Relaxed surfaces of Th3Pd20Ge6 (Fm-3m)

Miller indices refer to the conventional cell with roughly a = 12.5 Å. A slab's termination, or an adsorbate's site, needn't be the most stable one. Unless it was free, the lattice is the bulk crystal's, which may come from another functional.

A (111) slab (12 Ge, 40 Pd and 6 Th atoms), relaxed in r2SCAN:
58
Lattice="8.8413 0 0 -4.4206 7.6568 0 0 0 28.3518" pbc="T T F"
Pd -2.116 3.883 8.093
Pd 2.116 3.883 8.093
Pd 0 7.548 8.093
Pd 1.861 1.074 8.238
Pd 6.981 1.074 8.238
Pd 4.421 5.508 8.238
Ge 0 2.694 8.392
Ge -2.088 6.31 8.392
Ge 2.088 6.31 8.392
Th 4.421 2.552 9.015
Pd 0 5.105 9.493
Th 0 0 10.434
Pd -1.439 2.697 10.618
Pd 1.439 2.697 10.618
Pd -2.804 5.062 10.618
Pd 2.804 5.062 10.618
Pd -1.366 7.554 10.618
Pd 1.366 7.554 10.618
Pd 4.421 2.552 11.742
Th 0 5.105 12.346
Ge 2.348 1.356 12.496
Ge 6.493 1.356 12.496
Ge 4.421 4.946 12.496
Pd 0 1.77 13.079
Pd -2.888 6.772 13.079
Pd 2.888 6.772 13.079
Pd 4.421 0.141 13.339
Pd 2.332 3.758 13.339
Pd 6.509 3.758 13.339
Pd 2.332 1.346 15.013
Pd 6.509 1.346 15.013
Pd 4.421 4.964 15.013
Pd 0 3.335 15.273
Pd -1.533 5.989 15.273
Pd 1.533 5.989 15.273
Ge 4.421 0.159 15.856
Ge 2.348 3.749 15.856
Ge 6.493 3.749 15.856
Th 0 0 16.006
Pd 4.421 2.552 16.61
Pd 2.804 0.042 17.733
Pd 6.037 0.042 17.733
Pd 1.439 2.408 17.733
Pd 7.403 2.408 17.733
Pd 3.055 5.207 17.733
Pd 5.786 5.207 17.733
Th 0 5.105 17.918
Pd 0 0 18.859
Th 4.421 2.552 19.336
Ge 0 2.411 19.96
Ge -2.333 6.451 19.96
Ge 2.333 6.451 19.96
Pd -1.861 4.03 20.114
Pd 1.861 4.03 20.114
Pd 0 7.253 20.114
Pd 2.116 1.222 20.259
Pd 6.725 1.222 20.259
Pd 4.421 5.213 20.259

A (511) slab (30 Ge, 100 Pd and 15 Th atoms), relaxed in r2SCAN:
145
Lattice="8.8413 0 0 -4.4206 22.9703 0 0 0 26.9217" pbc="T T F"
Ge -0.001 18.099 7.853
Ge 2.355 6.366 7.971
Ge 6.488 6.366 7.971
Pd 0.001 5.538 8.149
Pd -2.567 21.753 8.103
Pd 2.569 21.751 8.103
Pd 1.52 1.609 8.333
Pd 7.323 1.609 8.332
Pd 4.421 1.943 8.395
Pd -1.671 13.181 8.531
Pd 1.675 13.182 8.532
Pd -1.768 16.475 8.622
Pd 1.766 16.475 8.622
Th 4.419 18.016 8.72
Th 0.001 8.553 8.833
Pd 2.396 4.09 8.96
Pd 6.446 4.09 8.96
Pd 3.023 8.499 9.028
Pd 5.82 8.499 9.028
Pd -1.719 19.33 9.03
Pd 1.718 19.329 9.03
Ge 2.494 10.909 9.084
Ge 6.35 10.909 9.085
Pd 4.422 12.5 9.111
Pd 4.42 15.319 9.069
Th 0.001 22.345 9.201
Ge 4.421 22.915 9.247
Pd 4.422 6.039 9.365
Pd 0.002 11.262 9.654
Pd 4.421 20.347 9.983
Ge 4.422 3.525 10.252
Ge -2.377 14.623 10.301
Ge 2.377 14.624 10.304
Th 0 3.384 10.374
Pd 1.476 6.522 10.414
Pd 7.367 6.522 10.413
Pd 0 13.904 10.638
Pd 4.422 10.272 10.841
Pd -2.281 21.834 10.826
Pd 2.282 21.834 10.826
Pd 2.704 1.756 10.854
Pd 6.137 1.755 10.852
Th -0.001 16.983 10.922
Pd -1.549 9.49 11.245
Pd 1.551 9.489 11.245
Pd -3.055 16.905 11.183
Pd 3.054 16.906 11.184
Pd 2.385 12.273 11.33
Pd 6.457 12.273 11.331
Ge -2.423 19.358 11.416
Ge 2.423 19.359 11.415
Pd 0 20 11.464
Pd 0.001 0.724 11.558
Pd 2.971 4.776 11.834
Pd 5.866 4.781 11.835
Th 4.42 7.63 11.826
Pd 4.421 14.282 11.828
Ge 0 7.721 12.049
Pd 0.001 22.529 12.516
Pd 0 5.225 12.637
Pd -1.573 14.957 12.715
Pd 1.573 14.957 12.716
Ge 2.087 0.304 12.83
Ge 6.756 0.305 12.83
Ge 4.421 11.885 12.774
Pd 4.421 18.875 12.829
Th 0.001 11.875 12.912
Pd 2.049 7.248 13.399
Pd 6.793 7.248 13.399
Pd -1.509 18.032 13.368
Pd 1.508 18.033 13.368
Pd 1.352 2.548 13.469
Th 4.421 2.552 13.461
Pd 7.49 2.556 13.453
Pd -2.372 20.827 13.523
Pd 2.372 20.827 13.522
Pd 2.913 10.042 13.554
Pd 5.93 10.043 13.553
Th 4.42 16.2 14.009
Ge 2.085 4.799 14.092
Ge 6.755 4.801 14.092
Pd 0 9.2 14.092
Ge 0 16.19 14.148
Pd 2.848 13.118 14.206
Pd 5.994 13.118 14.207
Pd 4.421 22.85 14.285
Pd 4.42 5.546 14.406
Ge 4.42 20.354 14.873
Pd 2.975 0.323 15.087
Pd 5.87 0.328 15.087
Pd 0 13.793 15.094
Th 0 20.445 15.096
Pd -0.001 4.38 15.364
Pd 4.421 8.075 15.457
Ge 1.997 8.716 15.506
Ge 6.844 8.717 15.506
Pd -2.037 15.802 15.591
Pd 2.035 15.802 15.592
Pd -1.365 11.17 15.739
Pd 1.366 11.169 15.738
Pd -2.871 18.585 15.677
Pd 2.87 18.586 15.677
Th 4.421 11.092 16
Pd 2.704 3.35 16.07
Pd 6.137 3.348 16.068
Pd 2.139 6.241 16.095
Pd 6.702 6.241 16.096
Pd -0.001 17.803 16.081
Pd 4.421 14.171 16.283
Th 0 1.72 16.548
Pd -2.946 21.553 16.508
Pd 2.945 21.553 16.508
Ge -2.043 13.452 16.62
Ge 2.044 13.451 16.618
Ge 4.42 1.58 16.67
Pd 0 7.728 16.939
Pd 4.419 16.813 17.267
Pd -0.001 22.036 17.557
Ge -0.001 5.16 17.675
Th 4.42 5.73 17.72
Pd -0.002 15.575 17.811
Ge -1.93 17.166 17.837
Ge 1.927 17.166 17.838
Pd 2.703 8.746 17.891
Pd 6.139 8.745 17.891
Pd 0.001 12.755 17.853
Pd -1.399 19.576 17.894
Pd 1.398 19.576 17.894
Pd 2.395 1.015 17.962
Pd 6.445 1.014 17.962
Th 4.42 19.521 18.089
Th 0.001 10.059 18.202
Pd 2.654 11.6 18.3
Pd 6.189 11.6 18.3
Pd -2.749 14.894 18.391
Pd 2.746 14.893 18.39
Pd 4.42 3.162 18.527
Pd 1.518 3.496 18.59
Pd 7.322 3.495 18.588
Pd 1.852 6.323 18.818
Pd 6.988 6.322 18.819
Pd 4.42 22.537 18.772
Ge -2.067 21.709 18.951
Ge 2.066 21.708 18.95
Ge 4.421 9.976 19.069

A (211) slab (30 Ge, 100 Pd and 15 Th atoms), relaxed in r2SCAN:
145
Lattice="8.8413 0 0 0 21.6566 0 0 0 29.3854" pbc="T T F"
Pd 0 4.663 8.195
Ge 2.353 5.48 8.202
Ge 6.488 5.48 8.202
Pd 2.275 2.993 8.566
Pd 6.566 2.993 8.566
Pd 1.369 9.992 8.959
Pd 7.472 9.992 8.959
Ge 4.421 1.948 9.187
Pd 4.421 4.643 9.327
Pd 2.569 0.278 9.574
Pd 6.272 0.278 9.574
Th 0 7.382 9.554
Ge 4.421 12.529 9.665
Pd 0 15.247 9.707
Pd 3.069 7.192 9.819
Pd 5.772 7.192 9.819
Pd 4.421 10.046 9.8
Pd 2.927 14.465 9.77
Pd 5.914 14.465 9.77
Pd 0 20.763 9.791
Th 0 1.947 9.895
Th 0 12.64 9.885
Pd 4.421 18.722 10.425
Ge 2.082 19.574 10.416
Ge 6.759 19.574 10.416
Pd 1.556 4.862 10.604
Pd 7.285 4.862 10.604
Pd 2.054 17.075 10.722
Pd 6.788 17.075 10.722
Ge 2.429 9.233 11.018
Ge 6.412 9.233 11.018
Pd 2.408 11.73 10.995
Pd 6.433 11.73 10.995
Pd 2.987 2.636 11.267
Pd 5.855 2.636 11.267
Pd 0 9.642 11.594
Pd 0 18.862 11.844
Ge 0 16.362 11.934
Th 4.421 21.569 11.892
Th 4.421 16.175 11.993
Pd 1.622 14.474 12.077
Pd 7.219 14.474 12.077
Th 4.421 5.419 12.176
Pd 4.421 13.344 12.171
Pd 1.384 21.519 12.17
Pd 7.458 21.519 12.17
Pd 1.552 7.296 12.329
Pd 7.289 7.296 12.329
Pd 4.421 8.292 12.271
Pd 0 2.88 12.437
Ge 0 5.406 12.429
Pd 0 12.019 12.83
Pd 2.875 19.113 12.826
Pd 5.967 19.113 12.826
Ge 2.086 1.91 13.44
Ge 6.756 1.91 13.44
Pd 2.355 9.99 13.426
Pd 6.486 9.99 13.426
Ge 2.386 12.501 13.384
Ge 6.455 12.501 13.384
Pd 2.09 4.499 13.556
Pd 6.751 4.499 13.556
Pd 1.48 17.019 13.823
Pd 7.361 17.019 13.823
Pd 4.421 2.53 13.875
Pd 0 1.007 14.601
Th 0 19.812 14.58
Pd 2.896 7.259 14.684
Pd 5.945 7.259 14.684
Ge 4.421 9.19 14.676
Pd 4.421 11.691 14.671
Th 0 14.438 14.693
Pd 3.091 14.438 14.693
Pd 5.75 14.438 14.693
Pd 4.421 17.184 14.715
Ge 4.421 19.685 14.71
Pd 2.896 21.616 14.702
Pd 5.945 21.616 14.702
Pd 0 6.212 14.785
Th 0 9.063 14.806
Pd 4.421 4.689 15.51
Pd 1.48 11.856 15.563
Pd 7.361 11.856 15.563
Pd 2.09 2.719 15.83
Pd 6.751 2.719 15.83
Ge 2.086 5.309 15.945
Ge 6.756 5.309 15.945
Ge 2.386 16.375 16.002
Ge 6.455 16.375 16.002
Pd 2.355 18.886 15.959
Pd 6.486 18.886 15.959
Pd 2.875 9.762 16.559
Pd 5.967 9.762 16.559
Pd 0 16.857 16.555
Pd 0 4.339 16.948
Ge 0 1.813 16.957
Pd 4.421 20.584 17.115
Pd 1.552 21.58 17.057
Pd 7.289 21.58 17.057
Th 4.421 1.799 17.209
Pd 1.384 7.356 17.215
Pd 7.458 7.356 17.215
Pd 4.421 15.532 17.214
Pd 1.622 14.401 17.308
Pd 7.219 14.401 17.308
Th 4.421 12.7 17.392
Th 4.421 7.306 17.493
Pd 0 10.013 17.542
Ge 0 12.514 17.451
Pd 0 19.233 17.792
Pd 2.987 4.582 18.119
Pd 5.855 4.582 18.119
Pd 2.408 17.146 18.391
Pd 6.433 17.146 18.391
Ge 2.429 19.643 18.367
Ge 6.412 19.643 18.367
Pd 2.054 11.801 18.663
Pd 6.788 11.801 18.663
Pd 1.556 2.357 18.781
Pd 7.285 2.357 18.781
Ge 2.082 9.301 18.97
Ge 6.759 9.301 18.97
Pd 4.421 10.154 18.96
Th 0 5.272 19.491
Th 0 16.236 19.501
Pd 3.069 0.027 19.566
Pd 5.772 0.027 19.566
Pd 0 8.113 19.595
Pd 2.927 14.411 19.616
Pd 5.914 14.411 19.616
Pd 4.421 18.83 19.586
Pd 0 13.629 19.678
Ge 4.421 16.347 19.72
Pd 2.569 6.941 19.811
Pd 6.272 6.941 19.811
Th 0 21.493 19.831
Pd 4.421 2.575 20.059
Ge 4.421 5.271 20.198
Pd 1.369 18.884 20.427
Pd 7.472 18.884 20.427
Pd 2.275 4.226 20.819
Pd 6.566 4.226 20.819
Ge 2.353 1.739 21.184
Ge 6.488 1.739 21.184
Pd 0 2.556 21.191

A (311) slab (18 Ge, 60 Pd and 9 Th atoms), relaxed in r2SCAN:
87
Lattice="8.8413 0 0 -4.4206 14.6616 0 0 0 26.0389" pbc="T T F"
Pd 4.421 14.617 8.043
Ge 2.086 4.455 8.138
Ge 6.757 4.455 8.138
Pd 3.066 9.262 8.07
Pd 5.778 9.258 8.07
Pd 4.421 3.62 8.19
Pd -1.477 13.887 8.219
Pd 1.474 13.89 8.22
Ge 0 11.936 8.417
Th 4.422 12.047 8.622
Pd 2.069 1.978 8.732
Pd 6.773 1.978 8.732
Pd 0.001 9.489 8.895
Th 4.421 6.698 9.101
Pd 0.001 3.974 9.397
Pd -1.383 6.523 9.391
Pd 1.384 6.523 9.393
Pd -2.004 11.313 9.826
Pd 2.005 11.314 9.826
Ge 0 1.508 9.999
Th 4.421 1.292 10.152
Ge -1.998 8.801 10.184
Ge 2 8.801 10.184
Pd 2.925 4.371 10.533
Pd 5.917 4.371 10.533
Pd -2.845 14.246 10.464
Pd 2.847 14.244 10.462
Pd 4.422 9.321 10.721
Pd 0 13.158 10.728
Pd 0.001 8.109 11.561
Pd 4.42 11.869 11.601
Pd 1.469 2.467 11.752
Pd 7.373 2.467 11.752
Pd 2.87 7.134 11.841
Pd 5.974 7.132 11.84
Ge -2.048 12.51 12.046
Ge 2.047 12.511 12.046
Th 0.001 5.309 12.074
Ge 4.421 5.283 12.287
Pd -2.062 9.997 12.434
Pd 2.062 9.998 12.434
Pd 4.421 2.77 12.643
Th 0 0 13.019
Pd 5.755 0.002 13.016
Pd -1.334 14.66 13.023
Pd 0 11.892 13.396
Pd 2.359 4.664 13.605
Pd 6.483 4.664 13.605
Ge 0 9.379 13.752
Ge 2.373 2.15 13.993
Ge 6.469 2.151 13.993
Th 4.42 9.353 13.965
Pd -1.553 7.529 14.199
Pd 1.551 7.527 14.198
Pd -2.952 12.195 14.287
Pd 2.952 12.195 14.287
Pd 0 2.793 14.437
Pd 4.42 6.553 14.478
Pd 4.421 1.503 15.311
Pd -0.001 5.341 15.318
Pd -1.496 10.291 15.506
Pd 1.496 10.291 15.505
Pd 1.573 0.417 15.577
Pd 7.266 0.416 15.575
Ge 2.42 5.86 15.855
Ge 6.419 5.861 15.855
Th 0 13.369 15.887
Ge 4.421 13.153 16.04
Pd 2.416 3.347 16.213
Pd 6.424 3.348 16.213
Pd 3.037 8.139 16.646
Pd 5.803 8.139 16.648
Pd 4.42 10.688 16.642
Th 0 7.964 16.938
Pd 4.42 5.173 17.144
Pd -2.352 12.684 17.307
Pd 2.352 12.684 17.307
Th -0.001 2.615 17.417
Ge 4.42 2.726 17.622
Pd 2.946 0.772 17.819
Pd 5.898 0.775 17.82
Pd -0.001 11.041 17.849
Ge -2.336 10.207 17.901
Ge 2.335 10.207 17.901
Pd 0 0.045 17.995
Pd -1.357 5.404 17.969
Pd 1.355 5.4 17.969

A (531) slab (30 Ge, 100 Pd and 15 Th atoms), relaxed in r2SCAN with the first 49 atoms held:
145
Lattice="15.3136 0 0 -2.5523 15.0994 0 0 0 26.0825" pbc="T T F"
Pd 2.552 14.597 11.154
Pd 2.552 4.385 11.422
Pd -0.889 7.615 11.513
Pd 9.003 11.734 11.537
Pd 4.989 2.53 11.608
Pd 10.324 2.53 11.608
Ge 1.37 6.608 11.623
Pd 0 2.705 11.703
Pd 1.346 11.946 11.653
Pd -1.663 12.545 11.703
Ge 9.026 6.892 11.777
Th 7.657 14.237 11.816
Ge 0.187 14.173 11.932
Pd 7.796 9.083 12.037
Pd 1.778 8.968 12.249
Th 7.657 3.883 12.344
Pd 10.983 13.897 12.44
Pd 4.965 13.782 12.652
Ge 12.574 8.691 12.757
Ge 6.287 0.873 12.912
Th 5.105 8.628 12.873
Pd 0 5.06 12.985
Pd -0.889 10.32 12.985
Pd 11.415 10.918 13.036
Ge 13.944 1.157 13.066
Pd 4.989 5.235 13.081
Pd 10.324 5.235 13.081
Pd 0.889 0.15 13.176
Pd 3.759 11.131 13.151
Pd 12.761 3.38 13.267
Pd 10.209 8.268 13.535
Pd 6.768 11.498 13.626
Pd 3.898 0.517 13.651
Pd 2.667 6.413 13.722
Pd 12.646 6.413 13.722
Ge 9.026 10.491 13.736
Pd 11.555 0.73 13.767
Pd 8.546 1.328 13.817
Pd 7.657 6.588 13.817
Th 2.552 3.02 13.93
Ge 1.37 10.775 13.891
Ge 10.396 2.957 14.046
Pd 0.14 12.966 14.15
Pd 9.435 12.85 14.363
Th 0 7.765 14.458
Pd 5.879 2.68 14.553
Pd -0.14 2.565 14.765
Ge 4.918 12.574 14.87
Th 12.761 12.511 14.986
Pd 7.655 1.047 8.143
Pd 2.185 0.997 8.327
Th 5.069 11.324 8.344
Ge 12.528 0.884 8.473
Ge 3.621 8.098 8.513
Pd 11.687 5.953 8.644
Pd 5.168 6.21 8.642
Th 5.077 0.82 8.822
Ge 11.423 8.492 8.829
Pd 13.827 7.851 8.938
Pd 13.089 12.301 8.949
Pd 2.544 12.586 8.925
Pd 14.23 2.683 9.043
Pd 11.415 3.039 9.008
Pd 3.768 3.24 9.123
Pd 10.247 10.663 9.133
Pd 7.546 12.573 9.094
Pd 10.155 0.422 9.304
Ge 9.019 2.818 9.37
Pd 6.605 3.428 9.39
Ge 1.318 3.116 9.459
Pd 1.313 7.899 9.484
Pd 0.118 13.655 9.521
Pd 5.144 13.81 9.522
Pd 9.105 8.055 9.603
Pd 5.813 8.805 9.613
Pd 9.959 13.784 9.628
Ge 7.898 10.194 9.664
Th -0.027 10.355 9.782
Pd 0.138 5.294 9.893
Th 0.026 0.023 10.087
Pd 3.152 10.013 10.089
Pd 9.609 5.063 10.211
Ge 4.935 4.866 10.612
Pd 12.609 9.917 10.565
Ge 11.387 12.112 10.743
Th 12.842 4.762 10.834
Pd 7.751 1.126 10.917
Pd 3.715 7.08 10.903
Pd 12.625 1.248 10.992
Pd 6.709 6.58 10.995
Ge 3.752 12.34 11.011
Pd 2.523 1.44 11.113
Pd 11.423 7.287 11.084
Pd 5.956 11.198 11.093
Pd 2.773 9.057 15.02
Pd 6.86 14.144 14.976
Ge 13.96 4.766 15.098
Pd 7.503 9.001 15.065
Pd 3.714 14.82 15.123
Ge 6.267 5.049 15.196
Pd 12.652 9.08 15.178
Pd 11.475 15.057 15.238
Pd 8.61 4.186 15.276
Pd 5.095 7.25 15.451
Pd 2.548 12.208 15.499
Pd 1.748 0.393 15.692
Pd 1.015 5.053 15.744
Pd 11.562 4.356 15.798
Pd 10.327 10.379 15.786
Pd 5.063 10.363 15.941
Pd -0.168 10.533 15.856
Pd 3.936 4.623 15.995
Th 10.153 6.881 15.958
Ge 1.308 14.395 16.01
Ge 9.104 14.647 16.012
Pd 10.447 1.716 16.203
Ge 2.72 6.741 16.296
Pd 4.455 1.594 16.522
Pd 13.2 6.603 16.604
Th 7.638 11.665 16.71
Th 7.736 1.335 16.885
Pd 7.533 6.434 16.851
Pd 1.929 2.83 16.989
Ge -0.076 1.368 17.12
Pd 13.953 3.493 17.182
Pd 10.437 12.933 17.164
Pd 5.148 13.318 17.205
Pd 6.397 3.755 17.309
Pd 1.028 8.32 17.287
Ge 6.291 8.601 17.326
Pd -0.049 12.791 17.265
Ge -1.365 8.895 17.406
Pd 12.815 11.176 17.502
Pd 12.878 14.041 17.523
Pd 3.805 8.599 17.61
Pd 12.847 0.905 17.659
Pd 11.514 8.656 17.72
Pd 8.703 9.009 17.704
Pd 9.276 3.711 17.793
Th 2.174 10.842 17.819
Pd 7.503 14.472 17.829
Ge 11.671 3.051 17.944
Pd 2.608 13.496 17.967
Ge 4.054 3.353 18.156
Ge 10.413 10.774 18.336

A (100) slab (12 Ge, 40 Pd and 6 Th atoms), relaxed in r2SCAN with the first 24 atoms held:
58
Lattice="8.8413 0 0 0 8.8413 0 0 0 26.646" pbc="T T F"
Th 4.421 0 10.936
Th 0 4.421 10.936
Ge 0 0 11.165
Pd 2.881 2.881 11.884
Pd 5.961 2.881 11.884
Pd 2.881 5.961 11.884
Pd 5.961 5.961 11.884
Pd 2.089 0 12.584
Pd 6.752 0 12.584
Pd 0 2.089 12.584
Pd 0 6.752 12.584
Pd 4.421 1.341 14.062
Ge 2.049 2.049 14.062
Ge 6.793 2.049 14.062
Pd 1.341 4.421 14.062
Th 4.421 4.421 14.062
Pd 7.501 4.421 14.062
Ge 2.049 6.793 14.062
Ge 6.793 6.793 14.062
Pd 4.421 7.501 14.062
Pd 2.089 0 15.539
Pd 6.752 0 15.539
Pd 0 2.089 15.539
Pd 0 6.752 15.539
Ge 2.342 2.342 7.691
Ge 6.5 2.342 7.691
Ge 2.342 6.5 7.691
Ge 6.5 6.5 7.691
Th 0 0 7.909
Pd 3.043 0 8.12
Pd 5.798 0 8.12
Pd 0 3.043 8.12
Pd 0 5.798 8.12
Pd 4.421 2.364 9.147
Pd 2.364 4.421 9.147
Pd 6.478 4.421 9.147
Pd 4.421 6.478 9.147
Pd 1.542 1.542 10.001
Pd 7.3 1.542 10.001
Pd 1.542 7.3 10.001
Pd 7.3 7.3 10.001
Ge 4.421 4.421 10.627
Pd 2.859 2.859 16.211
Pd 5.982 2.859 16.211
Pd 2.859 5.982 16.211
Pd 5.982 5.982 16.211
Ge 0 0 17.166
Th 4.421 0 17.183
Th 0 4.421 17.183
Ge 4.421 4.421 17.348
Pd 1.575 1.575 18.14
Pd 7.266 1.575 18.14
Pd 1.575 7.266 18.14
Pd 7.266 7.266 18.14
Pd 4.421 2.302 18.643
Pd 2.302 4.421 18.643
Pd 6.539 4.421 18.643
Pd 4.421 6.539 18.643

A (210) slab (24 Ge, 80 Pd and 12 Th atoms), relaxed in r2SCAN with the first 49 atoms held:
116
Lattice="12.5035 0 0 -6.2517 13.9793 0 0 0 26.6774" pbc="T T F"
Pd -1.477 3.61 11.267
Pd 1.477 3.61 11.267
Pd 4.774 10.523 11.42
Pd 7.729 10.523 11.42
Pd -2.178 12.157 11.454
Pd 2.178 12.157 11.454
Pd 6.252 2.67 11.58
Pd 4.074 7.54 11.58
Pd 8.43 7.54 11.58
Ge 0 8.183 11.901
Th 3.126 1.398 12.004
Th 9.378 1.398 12.004
Ge 6.252 8.592 12.106
Pd 6.252 0.126 12.428
Pd -2.178 9.236 12.428
Pd 2.178 9.236 12.428
Pd 4.074 4.618 12.554
Pd 8.43 4.618 12.554
Pd -1.477 6.252 12.588
Pd 1.477 6.252 12.588
Pd -4.774 13.166 12.741
Pd 4.774 13.166 12.741
Ge 0 4.296 13.197
Pd 0 1.822 13.276
Ge -3.355 11.183 13.402
Th 0 11.183 13.402
Ge 3.355 11.183 13.402
Pd 6.252 6.566 13.528
Ge 6.252 4.091 13.606
Pd 4.774 9.201 14.062
Pd 7.729 9.201 14.062
Pd 4.774 2.135 14.215
Pd 7.729 2.135 14.215
Pd 2.178 3.77 14.25
Pd 10.326 3.77 14.25
Pd 0 8.262 14.376
Pd -2.178 13.131 14.376
Pd 2.178 13.131 14.376
Ge 6.252 13.775 14.697
Th -3.126 6.99 14.8
Th 3.126 6.99 14.8
Ge 6.252 0.205 14.902
Pd 2.178 0.848 15.224
Pd 10.326 0.848 15.224
Pd 0 5.718 15.224
Pd -2.178 10.209 15.35
Pd 2.178 10.209 15.35
Pd -4.774 11.844 15.384
Pd 4.774 11.844 15.384
Ge -2.882 13.866 7.718
Ge 2.882 13.866 7.718
Ge 0 6.85 8.017
Th 6.252 13.844 8.013
Pd 0 9.294 8.063
Pd -1.449 11.926 8.537
Pd 1.449 11.926 8.537
Pd -1.432 4.972 8.705
Pd 1.432 4.972 8.705
Pd 4.021 7.029 8.814
Pd 8.482 7.029 8.814
Pd 6.252 11.107 8.862
Pd 2.133 1.689 9.008
Pd 10.37 1.689 9.008
Ge 6.252 2.637 9.02
Ge 0 3.007 9.115
Th -3.041 9.78 9.343
Th 3.041 9.78 9.343
Pd 4.781 0.682 9.628
Pd 7.723 0.682 9.628
Pd 6.252 8.477 9.629
Pd -4.056 12.766 9.598
Pd 4.056 12.766 9.598
Pd 4.053 3.486 9.848
Pd 8.451 3.486 9.848
Pd -1.45 7.544 9.96
Pd 1.45 7.544 9.96
Ge 0 12.763 10.377
Ge 2.922 5.572 10.542
Th 6.252 5.614 10.464
Ge 9.581 5.572 10.542
Pd 0 10.24 10.516
Pd 0 0.967 10.74
Ge 6.252 12.484 10.872
Pd 4.797 4.779 15.512
Pd 7.706 4.779 15.512
Pd 6.252 7.442 16.01
Ge 6.252 9.81 16.129
Ge 3.343 2.822 16.251
Ge 9.16 2.822 16.251
Pd 0 12.165 16.283
Th 0 2.822 16.377
Ge 0 9.633 16.413
Pd 4.79 0.844 16.841
Pd 7.713 0.844 16.841
Pd -2.16 4.881 16.983
Pd 2.16 4.881 16.983
Pd -1.503 7.771 17.051
Pd 1.503 7.771 17.051
Pd -4.035 9.47 17.136
Pd 4.035 9.47 17.136
Pd 0 0.048 17.166
Th -3.121 12.566 17.455
Th 3.121 12.566 17.455
Ge 6.252 5.499 17.588
Pd 4.078 6.726 17.562
Pd 8.425 6.726 17.562
Ge 0 5.888 17.752
Pd 6.252 11.447 17.85
Pd 2.25 1.404 17.994
Pd 10.253 1.404 17.994
Pd 4.831 3.503 18.059
Pd 7.672 3.503 18.059
Pd -1.492 10.595 18.185
Pd 1.492 10.595 18.185
Ge 6.252 1.625 18.739
Pd 0 13.169 18.734

A (110) slab (18 Ge, 60 Pd and 9 Th atoms), relaxed in r2SCAN:
87
Lattice="8.8413 0 0 0 12.5035 0 0 0 30.6211" pbc="T T F"
Pd 0 0 8.091
Ge 2.423 0 8.416
Ge 6.418 0 8.416
Pd 4.421 1.407 8.82
Pd 4.421 11.096 8.82
Pd 1.792 2.199 9.528
Pd 7.049 2.199 9.528
Pd 1.792 10.304 9.528
Pd 7.049 10.304 9.528
Ge 0 3.487 10.676
Ge 0 9.016 10.676
Th 0 0 10.804
Pd 3.056 0 10.948
Pd 5.785 0 10.948
Th 4.421 3.141 11.031
Pd 2.106 4.737 10.978
Pd 6.736 4.737 10.978
Pd 2.106 7.767 10.978
Pd 6.736 7.767 10.978
Th 4.421 9.362 11.031
Pd 4.421 6.252 11.944
Pd 1.467 2.187 12.402
Pd 7.374 2.187 12.402
Pd 1.467 10.316 12.402
Pd 7.374 10.316 12.402
Ge 2.082 6.252 12.916
Ge 6.76 6.252 12.916
Pd 0 4.775 12.972
Pd 0 7.729 12.972
Ge 2.341 0 13.269
Ge 6.501 0 13.269
Pd 4.421 1.45 13.271
Pd 4.421 11.054 13.271
Pd 2.88 4.056 13.783
Pd 5.962 4.056 13.783
Pd 2.88 8.448 13.783
Pd 5.962 8.448 13.783
Pd 0 0 13.971
Pd 2.313 1.47 15.311
Pd 6.528 1.47 15.311
Ge 4.421 2.895 15.311
Th 0 3.147 15.311
Pd 1.37 6.252 15.311
Th 4.421 6.252 15.311
Pd 7.472 6.252 15.311
Th 0 9.356 15.311
Ge 4.421 9.609 15.311
Pd 2.313 11.034 15.311
Pd 6.528 11.034 15.311
Pd 0 0 16.65
Pd 2.88 4.056 16.838
Pd 5.962 4.056 16.838
Pd 2.88 8.448 16.838
Pd 5.962 8.448 16.838
Ge 2.341 0 17.352
Ge 6.501 0 17.352
Pd 4.421 1.45 17.351
Pd 4.421 11.054 17.351
Pd 0 4.775 17.649
Pd 0 7.729 17.649
Ge 2.082 6.252 17.705
Ge 6.76 6.252 17.705
Pd 1.467 2.187 18.219
Pd 7.374 2.187 18.219
Pd 1.467 10.316 18.219
Pd 7.374 10.316 18.219
Pd 4.421 6.252 18.677
Th 4.421 3.141 19.59
Pd 2.106 4.737 19.643
Pd 6.736 4.737 19.643
Pd 2.106 7.767 19.643
Pd 6.736 7.767 19.643
Th 4.421 9.362 19.59
Pd 3.056 0 19.674
Pd 5.785 0 19.674
Th 0 0 19.817
Ge 0 3.487 19.945
Ge 0 9.016 19.945
Pd 1.792 2.199 21.094
Pd 7.049 2.199 21.094
Pd 1.792 10.304 21.094
Pd 7.049 10.304 21.094
Pd 4.421 1.407 21.801
Pd 4.421 11.096 21.801
Ge 2.423 0 22.205
Ge 6.418 0 22.205
Pd 0 0 22.53
